Relaxed surfaces of VY3O6 (Ia-3)

Miller indices refer to the conventional cell with roughly a = 10.3 Å. A slab's termination, or an adsorbate's site, needn't be the most stable one. Unless it was free, the lattice is the bulk crystal's, which may come from another functional.

A (111) slab (72 O, 12 V and 36 Y atoms, net moment 24 μB), relaxed in r2SCAN+U:
120
Lattice="14.5967 0 0 7.2983 12.6411 0 0 0 23.2973" pbc="T T F"
O 14.569 1.849 7.727
O 20.312 11.699 7.724
O 8.92 11.752 7.714
O 3.706 1.935 8.005
O 11.066 2.249 8
O 7.117 8.483 7.976
O 5.486 5.528 8.147
O 7.051 2 8.152
O 9.334 5.113 8.156
O 12.341 5.109 8.275
O 18.616 8.129 8.293
O 12.852 12.044 8.281
V 14.596 0.005 8.521
Y 9.094 2.892 8.474
Y 5.247 3.322 8.482
Y 7.533 6.452 8.454
Y 11.323 0.14 8.57
Y 1.753 2.761 8.582
Y 8.817 9.752 8.552
V 7.194 0.186 8.821
Y 12.988 3 8.768
V 10.843 6.156 8.812
V 3.833 6.321 8.831
Y 20.109 9.759 8.772
Y 10.697 12.534 8.772
Y 14.202 6.123 8.953
Y 16.796 9.23 8.96
Y 12.795 9.919 8.957
O 16.224 7.065 9.094
O 12.633 7.706 9.096
O 14.952 10.451 9.102
O 9.449 7.588 9.23
O 9.134 0.682 9.254
O 3.322 4.372 9.284
O 14.875 4.108 9.518
O 10.712 10.346 9.515
O 18.195 10.834 9.515
O 12.957 0.925 9.748
O 7.326 10.777 9.746
O 1.605 0.948 9.755
O 5.765 3.258 10.635
O 8.879 3.338 10.625
O 7.235 6.122 10.586
O 6.999 0.071 10.838
O 11.003 6.021 10.838
O 3.868 6.531 10.861
O 12.754 3.538 11.102
O 14.237 6.208 11.128
O 16.703 9.217 11.132
O 19.761 9.295 11.097
O 12.847 9.843 11.136
O 11.275 12.463 11.109
Y 8.881 1.165 11.447
Y 3.886 4.357 11.45
Y 16.346 6.994 11.428
Y 9.116 7.115 11.413
Y 12.474 7.618 11.421
Y 14.956 10.645 11.423
V 7.297 4.211 11.648
V 18.247 10.535 11.648
V 14.593 4.214 11.652
V 10.945 10.532 11.652
Y 2.117 0.803 11.88
Y 5.474 1.308 11.882
Y 12.841 1.434 11.87
Y 10.706 4.071 11.853
Y 5.715 7.26 11.854
Y 6.942 10.418 11.874
O 14.953 2.222 12.166
O 16.435 4.894 12.199
O 10.614 8.6 12.192
O 9.045 11.22 12.168
O 16.732 11.772 12.194
O 19.794 11.85 12.163
O 10.724 1.897 12.441
O 3.588 2.403 12.456
O 7.596 8.353 12.458
O 7.358 2.303 12.707
O 5.718 5.09 12.672
O 8.83 5.17 12.664
O 12.962 7.451 13.545
O 16.204 7.518 13.549
O 14.578 10.28 13.551
O 14.309 4.319 13.779
O 18.297 10.234 13.769
O 11.177 10.715 13.789
O 11.269 4.054 14.02
O 5.458 7.749 14.042
O 5.147 0.839 14.062
O 1.944 0.715 14.199
O 12.971 1.357 14.204
O 6.937 10.592 14.199
Y 14.986 2.303 14.342
Y 9.095 11.144 14.346
Y 19.695 11.834 14.336
V 10.757 2.105 14.472
V 3.757 2.283 14.483
Y 16.196 5.429 14.526
V 7.393 8.255 14.479
Y 11.187 8.524 14.523
Y 16.384 11.302 14.536
Y 12.835 5.659 14.733
Y 17.86 8.292 14.724
Y 13.078 11.314 14.732
Y 7.061 1.973 14.841
Y 9.342 5.106 14.82
Y 5.5 5.54 14.821
V 14.589 8.415 14.769
O 10.58 0.295 15.006
O 2.254 3.321 15.015
O 9.042 9.024 15.025
O 5.26 3.316 15.139
O 7.541 6.431 15.145
O 9.107 2.896 15.154
O 18.12 6.177 15.277
O 10.882 6.489 15.312
O 14.772 12.582 15.316
O 14.626 6.581 15.575
O 12.988 9.307 15.566
O 16.2 9.376 15.586

A (111) slab (72 O, 12 V and 36 Y atoms, net moment 24 μB), relaxed in r2SCAN+U:
120
Lattice="14.5967 0 0 7.2983 12.6411 0 0 0 23.2973" pbc="T T F"
O 14.563 1.858 6.456
O 8.909 11.748 6.461
O 20.315 11.698 6.483
O 3.701 1.934 6.741
O 11.06 2.247 6.74
O 7.109 8.485 6.727
O 7.044 1.979 6.91
O 9.274 5.077 6.871
O 5.459 5.526 6.887
O 12.321 5.131 7.028
O 12.845 12.063 7.014
O 18.612 8.14 7.055
Y 9.072 2.855 7.222
Y 5.244 3.314 7.228
Y 7.487 6.449 7.191
V 14.595 0.006 7.263
Y 11.325 0.143 7.322
Y 1.747 2.762 7.315
Y 8.816 9.748 7.301
Y 12.984 3.007 7.499
V 10.751 6.067 7.549
Y 20.109 9.762 7.54
Y 10.693 12.536 7.509
V 7.208 0.141 7.573
V 3.802 6.328 7.582
Y 14.221 6.124 7.686
Y 16.791 9.242 7.708
Y 12.814 9.953 7.71
O 16.256 7.051 7.836
O 14.976 10.545 7.842
O 9.45 7.556 7.946
O 12.806 7.778 7.864
O 9.148 0.682 8.02
O 3.315 4.365 8.036
O 10.716 10.339 8.248
O 14.873 4.1 8.26
O 18.193 10.833 8.264
O 1.595 0.949 8.489
O 12.966 0.935 8.485
O 7.333 10.764 8.511
O 7.223 6.138 9.332
O 5.767 3.266 9.381
O 8.873 3.344 9.37
O 7.001 0.071 9.597
O 10.998 6.023 9.554
O 3.868 6.533 9.615
O 12.753 3.542 9.84
O 11.274 12.47 9.836
O 14.244 6.193 9.873
O 16.689 9.22 9.873
O 19.76 9.299 9.869
O 12.848 9.867 9.894
Y 9.116 7.12 10.147
Y 12.486 7.624 10.138
Y 8.878 1.169 10.203
Y 3.885 4.356 10.194
Y 16.347 6.995 10.179
Y 14.959 10.654 10.186
V 7.294 4.215 10.394
V 14.592 4.216 10.39
V 10.951 10.535 10.391
V 18.247 10.542 10.402
Y 2.119 0.805 10.61
Y 5.473 1.311 10.624
Y 12.838 1.442 10.604
Y 10.706 4.075 10.59
Y 5.711 7.262 10.61
Y 6.946 10.433 10.646
O 14.95 2.211 10.913
O 16.434 4.892 10.946
O 10.616 8.598 10.915
O 9.061 11.225 10.915
O 19.766 11.86 10.892
O 16.731 11.774 10.958
O 10.725 1.904 11.178
O 3.584 2.402 11.193
O 7.598 8.35 11.225
O 5.717 5.089 11.425
O 8.832 5.184 11.405
O 7.354 2.314 11.455
O 12.962 7.452 12.27
O 16.22 7.52 12.297
O 14.589 10.274 12.309
O 14.31 4.312 12.528
O 18.305 10.231 12.53
O 11.188 10.706 12.527
O 5.152 0.821 12.793
O 11.272 4.062 12.75
O 5.492 7.735 12.819
O 2.011 0.746 12.949
O 12.933 1.4 12.948
O 6.967 10.787 12.921
Y 14.984 2.301 13.083
Y 9.111 11.165 13.099
Y 19.678 11.866 13.074
V 10.777 2.102 13.213
V 3.719 2.238 13.224
V 7.429 8.128 13.223
Y 11.186 8.521 13.248
Y 16.195 5.426 13.267
Y 16.384 11.298 13.299
Y 12.835 5.663 13.463
Y 17.869 8.291 13.484
V 14.591 8.413 13.517
Y 13.08 11.308 13.477
Y 7.055 1.966 13.586
Y 9.362 5.078 13.561
Y 5.483 5.493 13.578
O 9.022 9.018 13.743
O 10.563 0.306 13.765
O 2.245 3.321 13.759
O 9.112 2.885 13.89
O 5.243 3.286 13.886
O 7.544 6.362 13.923
O 18.121 6.168 14.022
O 10.883 6.49 14.05
O 14.768 12.575 14.073
O 14.625 6.582 14.311
O 12.985 9.295 14.305
O 16.205 9.366 14.341

A (111) slab with H2O added as an adsorbate (2 H, 73 O, 12 V and 36 Y atoms, net moment 24 μB), relaxed in r2SCAN+U with the first 40 atoms held:
123
Lattice="14.5967 0 0 7.2983 12.6411 0 0 0 23.2973" pbc="T T F"
O 14.563 1.858 6.456
O 8.909 11.748 6.461
O 20.315 11.698 6.483
O 3.701 1.934 6.741
O 11.06 2.247 6.74
O 7.109 8.485 6.727
O 7.044 1.979 6.91
O 9.274 5.077 6.871
O 5.459 5.526 6.887
O 12.321 5.131 7.028
O 12.845 12.063 7.014
O 18.612 8.14 7.055
Y 9.072 2.855 7.222
Y 5.244 3.314 7.228
Y 7.487 6.449 7.191
V 14.595 0.006 7.263
Y 11.325 0.143 7.322
Y 1.747 2.762 7.315
Y 8.816 9.748 7.301
Y 12.984 3.007 7.499
V 10.751 6.067 7.549
Y 20.109 9.762 7.54
Y 10.693 12.536 7.509
V 7.208 0.141 7.573
V 3.802 6.328 7.582
Y 14.221 6.124 7.686
Y 16.791 9.242 7.708
Y 12.814 9.953 7.71
O 16.256 7.051 7.836
O 14.976 10.545 7.842
O 9.45 7.556 7.946
O 12.806 7.778 7.864
O 9.148 0.682 8.02
O 3.315 4.365 8.036
O 10.716 10.339 8.248
O 14.873 4.1 8.26
O 18.193 10.833 8.264
O 1.595 0.949 8.489
O 12.966 0.935 8.485
O 7.333 10.764 8.511
O 7.222 6.143 9.333
O 5.767 3.265 9.381
O 8.868 3.345 9.368
O 7 0.07 9.597
O 10.999 6.027 9.556
O 3.87 6.534 9.616
O 12.751 3.543 9.838
O 11.27 12.475 9.837
O 14.245 6.19 9.874
O 16.687 9.219 9.873
O 19.762 9.3 9.872
O 12.847 9.869 9.894
Y 9.117 7.123 10.148
Y 12.488 7.625 10.139
Y 8.877 1.167 10.201
Y 3.887 4.357 10.192
Y 16.347 6.992 10.176
Y 14.956 10.653 10.186
V 7.294 4.213 10.396
V 14.594 4.203 10.396
V 10.947 10.542 10.393
V 18.247 10.541 10.402
Y 2.111 0.821 10.617
Y 5.474 1.31 10.621
Y 12.837 1.444 10.599
Y 10.705 4.075 10.582
Y 5.711 7.264 10.613
Y 6.947 10.443 10.651
O 14.937 2.207 10.923
O 16.438 4.889 10.947
O 10.617 8.599 10.916
O 9.065 11.235 10.918
O 19.751 11.858 10.885
O 16.726 11.771 10.963
O 10.719 1.906 11.169
O 3.589 2.407 11.2
O 7.597 8.354 11.232
O 5.715 5.088 11.427
O 8.831 5.185 11.403
O 7.354 2.315 11.454
O 12.971 7.455 12.272
O 16.232 7.513 12.296
O 14.583 10.268 12.311
O 14.322 4.3 12.529
O 18.306 10.227 12.537
O 11.188 10.706 12.529
O 11.275 4.064 12.738
O 5.156 0.817 12.791
O 5.503 7.731 12.831
O 12.892 1.413 12.934
O 6.976 10.865 12.906
O 2.027 0.77 12.955
Y 14.941 2.285 13.142
Y 9.115 11.183 13.106
Y 19.666 11.875 13.07
V 10.787 2.096 13.203
V 3.732 2.217 13.224
V 7.443 8.092 13.224
Y 11.185 8.519 13.249
Y 16.196 5.426 13.251
Y 16.38 11.293 13.295
Y 12.841 5.655 13.457
Y 17.876 8.285 13.486
V 14.594 8.412 13.523
Y 13.079 11.3 13.482
Y 7.069 1.96 13.587
Y 9.371 5.068 13.557
Y 5.483 5.477 13.582
O 9.009 9.025 13.74
O 10.546 0.307 13.759
O 2.286 3.335 13.806
O 9.117 2.886 13.892
O 5.257 3.272 13.897
O 7.547 6.338 13.938
O 18.123 6.163 14.029
O 10.89 6.486 14.05
O 14.768 12.567 14.078
O 14.63 6.57 14.312
O 12.979 9.289 14.313
O 16.2 9.355 14.342
H 16.03 3.025 15.29
O 15.158 2.645 15.595
H 14.891 3.09 16.403

A (111) slab with H2O added as an adsorbate (2 H, 73 O, 12 V and 36 Y atoms, net moment 24 μB), relaxed in r2SCAN+U with the first 40 atoms held:
123
Lattice="14.5967 0 0 7.2983 12.6411 0 0 0 23.2973" pbc="T T F"
O 14.563 1.858 6.456
O 8.909 11.748 6.461
O 20.315 11.698 6.483
O 3.701 1.934 6.741
O 11.06 2.247 6.74
O 7.109 8.485 6.727
O 7.044 1.979 6.91
O 9.274 5.077 6.871
O 5.459 5.526 6.887
O 12.321 5.131 7.028
O 12.845 12.063 7.014
O 18.612 8.14 7.055
Y 9.072 2.855 7.222
Y 5.244 3.314 7.228
Y 7.487 6.449 7.191
V 14.595 0.006 7.263
Y 11.325 0.143 7.322
Y 1.747 2.762 7.315
Y 8.816 9.748 7.301
Y 12.984 3.007 7.499
V 10.751 6.067 7.549
Y 20.109 9.762 7.54
Y 10.693 12.536 7.509
V 7.208 0.141 7.573
V 3.802 6.328 7.582
Y 14.221 6.124 7.686
Y 16.791 9.242 7.708
Y 12.814 9.953 7.71
O 16.256 7.051 7.836
O 14.976 10.545 7.842
O 9.45 7.556 7.946
O 12.806 7.778 7.864
O 9.148 0.682 8.02
O 3.315 4.365 8.036
O 10.716 10.339 8.248
O 14.873 4.1 8.26
O 18.193 10.833 8.264
O 1.595 0.949 8.489
O 12.966 0.935 8.485
O 7.333 10.764 8.511
O 7.209 6.143 9.328
O 5.772 3.274 9.376
O 8.864 3.344 9.367
O 10.994 6.016 9.549
O 7.004 0.06 9.599
O 3.868 6.541 9.609
O 12.75 3.545 9.837
O 11.279 12.49 9.803
O 14.244 6.186 9.88
O 16.68 9.227 9.883
O 19.756 9.324 9.899
O 12.896 9.818 9.855
Y 9.106 7.112 10.135
Y 12.492 7.629 10.114
Y 8.876 1.156 10.201
Y 3.89 4.359 10.19
Y 16.355 6.997 10.164
Y 14.925 10.638 10.227
V 7.289 4.215 10.39
V 14.592 4.214 10.385
V 18.248 10.546 10.418
V 10.959 10.554 10.361
Y 2.118 0.809 10.602
Y 5.476 1.316 10.603
Y 12.83 1.445 10.598
Y 10.697 4.072 10.573
Y 5.704 7.28 10.599
Y 6.989 10.485 10.699
O 14.933 2.217 10.917
O 16.437 4.896 10.946
O 10.608 8.558 10.884
O 19.739 11.869 10.906
O 9.049 11.287 10.958
O 16.695 11.767 11.008
O 10.72 1.908 11.171
O 3.594 2.418 11.183
O 7.586 8.361 11.218
O 7.358 2.318 11.445
O 5.712 5.098 11.424
O 8.825 5.186 11.402
O 16.302 7.515 12.283
O 13.008 7.56 12.267
O 11.29 10.692 12.281
O 14.489 10.266 12.39
O 14.319 4.328 12.53
O 18.298 10.252 12.582
O 11.278 4.103 12.728
O 5.158 0.842 12.76
O 5.508 7.738 12.828
O 2.065 0.84 12.918
O 12.874 1.465 12.964
O 7.033 11.05 12.961
Y 14.971 2.305 13.083
Y 11.111 8.558 13.14
Y 19.659 11.907 13.092
V 10.788 2.109 13.204
V 3.672 2.221 13.215
Y 16.217 5.424 13.25
V 7.448 8.041 13.19
Y 9.222 11.256 13.21
Y 16.318 11.307 13.305
Y 12.844 5.713 13.395
V 14.694 8.413 13.413
Y 9.381 5.079 13.542
Y 17.919 8.292 13.489
Y 7.056 1.986 13.578
Y 5.478 5.456 13.583
O 8.995 9.013 13.629
Y 12.889 11.457 13.609
O 10.506 0.332 13.754
O 2.229 3.345 13.767
O 9.112 2.915 13.887
O 5.247 3.277 13.894
O 7.544 6.318 13.948
O 18.133 6.173 14.047
O 10.897 6.554 13.988
O 14.705 12.581 14.115
O 14.624 6.632 14.262
O 16.169 9.329 14.326
O 12.995 9.236 14.462
O 10.908 11.398 14.839
H 13.002 9.003 15.393
H 10.804 11.372 15.791

A (111) slab with NH3 added as an adsorbate (3 H, 1 N, 72 O, 12 V and 36 Y atoms, net moment 24 μB), relaxed in r2SCAN+U with the first 40 atoms held:
124
Lattice="14.5967 0 0 7.2983 12.6411 0 0 0 23.2973" pbc="T T F"
O 14.563 1.858 6.456
O 8.909 11.748 6.461
O 20.315 11.698 6.483
O 3.701 1.934 6.741
O 11.06 2.247 6.74
O 7.109 8.485 6.727
O 7.044 1.979 6.91
O 9.274 5.077 6.871
O 5.459 5.526 6.887
O 12.321 5.131 7.028
O 12.845 12.063 7.014
O 18.612 8.14 7.055
Y 9.072 2.855 7.222
Y 5.244 3.314 7.228
Y 7.487 6.449 7.191
V 14.595 0.006 7.263
Y 11.325 0.143 7.322
Y 1.747 2.762 7.315
Y 8.816 9.748 7.301
Y 12.984 3.007 7.499
V 10.751 6.067 7.549
Y 20.109 9.762 7.54
Y 10.693 12.536 7.509
V 7.208 0.141 7.573
V 3.802 6.328 7.582
Y 14.221 6.124 7.686
Y 16.791 9.242 7.708
Y 12.814 9.953 7.71
O 16.256 7.051 7.836
O 14.976 10.545 7.842
O 9.45 7.556 7.946
O 12.806 7.778 7.864
O 9.148 0.682 8.02
O 3.315 4.365 8.036
O 10.716 10.339 8.248
O 14.873 4.1 8.26
O 18.193 10.833 8.264
O 1.595 0.949 8.489
O 12.966 0.935 8.485
O 7.333 10.764 8.511
O 7.217 6.142 9.333
O 5.767 3.269 9.379
O 8.868 3.344 9.368
O 7.002 0.069 9.6
O 11 6.022 9.555
O 3.867 6.535 9.613
O 12.753 3.542 9.838
O 11.277 12.478 9.822
O 14.243 6.189 9.878
O 16.691 9.222 9.876
O 19.765 9.308 9.884
O 12.858 9.861 9.884
Y 9.116 7.118 10.144
Y 12.49 7.631 10.13
Y 8.875 1.167 10.202
Y 3.883 4.355 10.191
Y 16.351 6.995 10.179
Y 14.953 10.65 10.187
V 7.289 4.216 10.394
V 14.594 4.217 10.387
V 10.94 10.54 10.382
V 18.255 10.54 10.407
Y 2.122 0.797 10.608
Y 5.471 1.314 10.618
Y 12.835 1.443 10.599
Y 10.703 4.072 10.579
Y 5.706 7.266 10.61
Y 6.972 10.455 10.672
O 14.945 2.208 10.916
O 16.433 4.89 10.947
O 10.616 8.586 10.899
O 9.073 11.237 10.923
O 19.752 11.861 10.892
O 16.72 11.77 10.976
O 10.723 1.903 11.172
O 3.584 2.406 11.187
O 7.593 8.35 11.235
O 5.71 5.089 11.429
O 8.83 5.185 11.403
O 7.353 2.319 11.451
O 12.995 7.505 12.274
O 16.28 7.499 12.299
O 14.568 10.246 12.316
O 11.204 10.703 12.444
O 14.317 4.318 12.534
O 18.313 10.233 12.56
O 11.277 4.071 12.736
O 5.15 0.825 12.783
O 5.504 7.723 12.834
O 2.052 0.784 12.947
O 7.014 10.95 12.922
O 12.905 1.435 12.954
Y 14.981 2.302 13.08
Y 19.676 11.888 13.077
V 10.787 2.101 13.206
V 3.696 2.222 13.219
V 7.45 8.048 13.211
Y 11.18 8.533 13.218
Y 9.168 11.2 13.173
Y 16.202 5.428 13.268
Y 16.375 11.302 13.286
Y 12.836 5.682 13.436
Y 17.888 8.283 13.496
V 14.605 8.429 13.519
Y 13.051 11.314 13.462
Y 7.052 1.967 13.58
Y 9.372 5.064 13.552
Y 5.471 5.464 13.59
O 8.99 8.992 13.733
O 10.546 0.312 13.763
O 2.237 3.33 13.767
O 9.115 2.886 13.889
O 5.239 3.272 13.902
O 7.537 6.308 13.954
O 10.887 6.499 14.026
O 18.123 6.169 14.064
O 14.762 12.571 14.06
O 14.61 6.61 14.297
O 16.165 9.351 14.331
O 12.883 9.351 14.365
H 11.214 10.421 15.587
N 10.317 10.918 15.584
H 9.648 10.211 15.883
H 10.37 11.614 16.321

A (111) slab with NH3 added as an adsorbate (3 H, 1 N, 72 O, 12 V and 36 Y atoms, net moment 24 μB), relaxed in r2SCAN+U with the first 40 atoms held:
124
Lattice="14.5967 0 0 7.2983 12.6411 0 0 0 23.2973" pbc="T T F"
O 14.563 1.858 6.456
O 8.909 11.748 6.461
O 20.315 11.698 6.483
O 3.701 1.934 6.741
O 11.06 2.247 6.74
O 7.109 8.485 6.727
O 7.044 1.979 6.91
O 9.274 5.077 6.871
O 5.459 5.526 6.887
O 12.321 5.131 7.028
O 12.845 12.063 7.014
O 18.612 8.14 7.055
Y 9.072 2.855 7.222
Y 5.244 3.314 7.228
Y 7.487 6.449 7.191
V 14.595 0.006 7.263
Y 11.325 0.143 7.322
Y 1.747 2.762 7.315
Y 8.816 9.748 7.301
Y 12.984 3.007 7.499
V 10.751 6.067 7.549
Y 20.109 9.762 7.54
Y 10.693 12.536 7.509
V 7.208 0.141 7.573
V 3.802 6.328 7.582
Y 14.221 6.124 7.686
Y 16.791 9.242 7.708
Y 12.814 9.953 7.71
O 16.256 7.051 7.836
O 14.976 10.545 7.842
O 9.45 7.556 7.946
O 12.806 7.778 7.864
O 9.148 0.682 8.02
O 3.315 4.365 8.036
O 10.716 10.339 8.248
O 14.873 4.1 8.26
O 18.193 10.833 8.264
O 1.595 0.949 8.489
O 12.966 0.935 8.485
O 7.333 10.764 8.511
O 7.219 6.143 9.333
O 5.768 3.269 9.38
O 8.871 3.345 9.369
O 7.002 0.067 9.598
O 10.995 6.022 9.554
O 3.868 6.534 9.617
O 12.753 3.542 9.839
O 11.275 12.472 9.832
O 14.245 6.19 9.872
O 16.685 9.221 9.875
O 19.762 9.3 9.871
O 12.845 9.863 9.893
Y 9.113 7.12 10.146
Y 12.483 7.62 10.131
Y 8.878 1.164 10.201
Y 3.884 4.357 10.193
Y 16.348 6.997 10.179
Y 14.948 10.649 10.207
V 7.293 4.215 10.393
V 14.593 4.217 10.388
V 10.953 10.535 10.391
V 18.243 10.541 10.402
Y 2.122 0.804 10.606
Y 5.476 1.31 10.619
Y 12.836 1.443 10.601
Y 10.704 4.073 10.586
Y 5.708 7.265 10.616
Y 6.946 10.44 10.651
O 14.95 2.206 10.913
O 16.433 4.893 10.945
O 10.613 8.597 10.909
O 9.067 11.226 10.914
O 19.756 11.861 10.886
O 16.726 11.772 10.962
O 10.724 1.903 11.176
O 3.584 2.402 11.191
O 7.597 8.352 11.234
O 7.357 2.319 11.448
O 5.714 5.089 11.429
O 8.831 5.185 11.405
O 12.953 7.433 12.256
O 16.228 7.524 12.299
O 14.579 10.277 12.334
O 14.314 4.307 12.527
O 18.305 10.229 12.531
O 11.197 10.7 12.526
O 11.272 4.065 12.744
O 5.162 0.828 12.783
O 5.502 7.735 12.833
O 12.923 1.413 12.95
O 6.976 10.847 12.912
O 2.031 0.753 12.951
Y 14.983 2.298 13.079
Y 9.121 11.169 13.099
Y 19.669 11.873 13.068
V 10.78 2.1 13.212
V 3.712 2.23 13.224
V 7.44 8.099 13.228
Y 11.189 8.513 13.23
Y 16.196 5.426 13.266
Y 16.372 11.292 13.302
Y 12.835 5.659 13.46
Y 17.869 8.294 13.494
V 14.584 8.413 13.509
Y 13.042 11.344 13.546
Y 7.059 1.973 13.578
Y 9.367 5.073 13.559
Y 5.479 5.484 13.583
O 9.015 9.02 13.746
O 10.557 0.311 13.766
O 2.244 3.319 13.764
O 9.113 2.891 13.898
O 5.241 3.28 13.9
O 7.544 6.344 13.942
O 18.12 6.168 14.03
O 10.885 6.489 14.059
O 14.785 12.593 14.089
O 14.627 6.575 14.307
O 12.996 9.245 14.304
O 16.217 9.371 14.366
N 12.565 11.544 16.058
H 12.629 10.537 16.2
H 13.452 11.94 16.353
H 11.847 11.911 16.669

A (111) slab with NH3 added as an adsorbate (3 H, 1 N, 72 O, 12 V and 36 Y atoms, net moment 24 μB), relaxed in r2SCAN+U with the first 40 atoms held:
124
Lattice="14.5967 0 0 7.2983 12.6411 0 0 0 23.2973" pbc="T T F"
O 14.563 1.858 6.456
O 8.909 11.748 6.461
O 20.315 11.698 6.483
O 3.701 1.934 6.741
O 11.06 2.247 6.74
O 7.109 8.485 6.727
O 7.044 1.979 6.91
O 9.274 5.077 6.871
O 5.459 5.526 6.887
O 12.321 5.131 7.028
O 12.845 12.063 7.014
O 18.612 8.14 7.055
Y 9.072 2.855 7.222
Y 5.244 3.314 7.228
Y 7.487 6.449 7.191
V 14.595 0.006 7.263
Y 11.325 0.143 7.322
Y 1.747 2.762 7.315
Y 8.816 9.748 7.301
Y 12.984 3.007 7.499
V 10.751 6.067 7.549
Y 20.109 9.762 7.54
Y 10.693 12.536 7.509
V 7.208 0.141 7.573
V 3.802 6.328 7.582
Y 14.221 6.124 7.686
Y 16.791 9.242 7.708
Y 12.814 9.953 7.71
O 16.256 7.051 7.836
O 14.976 10.545 7.842
O 9.45 7.556 7.946
O 12.806 7.778 7.864
O 9.148 0.682 8.02
O 3.315 4.365 8.036
O 10.716 10.339 8.248
O 14.873 4.1 8.26
O 18.193 10.833 8.264
O 1.595 0.949 8.489
O 12.966 0.935 8.485
O 7.333 10.764 8.511
O 7.218 6.143 9.323
O 5.773 3.278 9.384
O 8.883 3.35 9.38
O 7.004 0.08 9.595
O 10.984 6.009 9.554
O 3.853 6.542 9.61
O 11.266 12.489 9.812
O 12.737 3.533 9.858
O 14.242 6.193 9.86
O 16.693 9.231 9.887
O 19.763 9.31 9.865
O 12.888 9.823 9.862
Y 9.108 7.118 10.144
Y 12.492 7.613 10.093
Y 8.876 1.168 10.198
Y 3.871 4.365 10.198
Y 16.332 7.004 10.18
Y 14.931 10.657 10.227
V 7.281 4.213 10.392
V 14.583 4.218 10.387
V 18.24 10.547 10.416
V 10.948 10.56 10.366
Y 2.109 0.821 10.6
Y 5.471 1.311 10.618
Y 12.854 1.42 10.638
Y 10.705 4.076 10.611
Y 5.7 7.27 10.558
Y 6.98 10.447 10.653
O 14.961 2.261 10.884
O 10.612 8.586 10.861
O 19.795 11.827 10.945
O 16.427 4.915 10.96
O 8.987 11.319 10.997
O 16.737 11.791 10.962
O 10.721 1.913 11.229
O 3.586 2.421 11.181
O 7.594 8.361 11.233
O 5.714 5.114 11.424
O 8.816 5.2 11.412
O 7.354 2.322 11.458
O 13.011 7.451 12.232
O 16.161 7.549 12.297
O 14.521 10.403 12.349
O 11.22 10.725 12.307
O 14.27 4.336 12.524
O 18.255 10.265 12.569
O 5.134 0.876 12.781
O 11.206 4.054 12.823
O 5.4 7.791 12.757
O 2.056 0.819 12.935
O 13.188 1.193 12.908
Y 15.018 2.339 13.067
Y 11.295 8.565 13.093
O 6.972 10.47 13.058
Y 19.701 11.823 13.13
V 10.559 2.178 13.223
V 3.692 2.275 13.217
V 7.175 8.357 13.194
Y 9.242 11.286 13.227
Y 16.159 5.461 13.287
Y 16.307 11.361 13.306
Y 12.823 5.683 13.484
Y 17.796 8.328 13.471
V 14.567 8.484 13.499
Y 6.98 2.003 13.595
Y 9.277 5.196 13.551
Y 5.459 5.54 13.573
O 10.584 0.364 13.746
Y 12.91 11.432 13.667
O 2.257 3.379 13.777
O 8.995 2.985 13.943
O 5.225 3.351 13.89
O 7.478 6.55 13.929
O 9.09 8.988 13.899
O 18.102 6.221 14.019
O 10.831 6.592 13.962
O 14.71 12.629 14.149
O 14.582 6.562 14.339
O 12.961 9.278 14.264
O 16.127 9.39 14.334
H 9.197 8.498 14.722
N 10.83 11.592 15.031
H 10.681 12.488 15.491
H 10.906 10.93 15.801
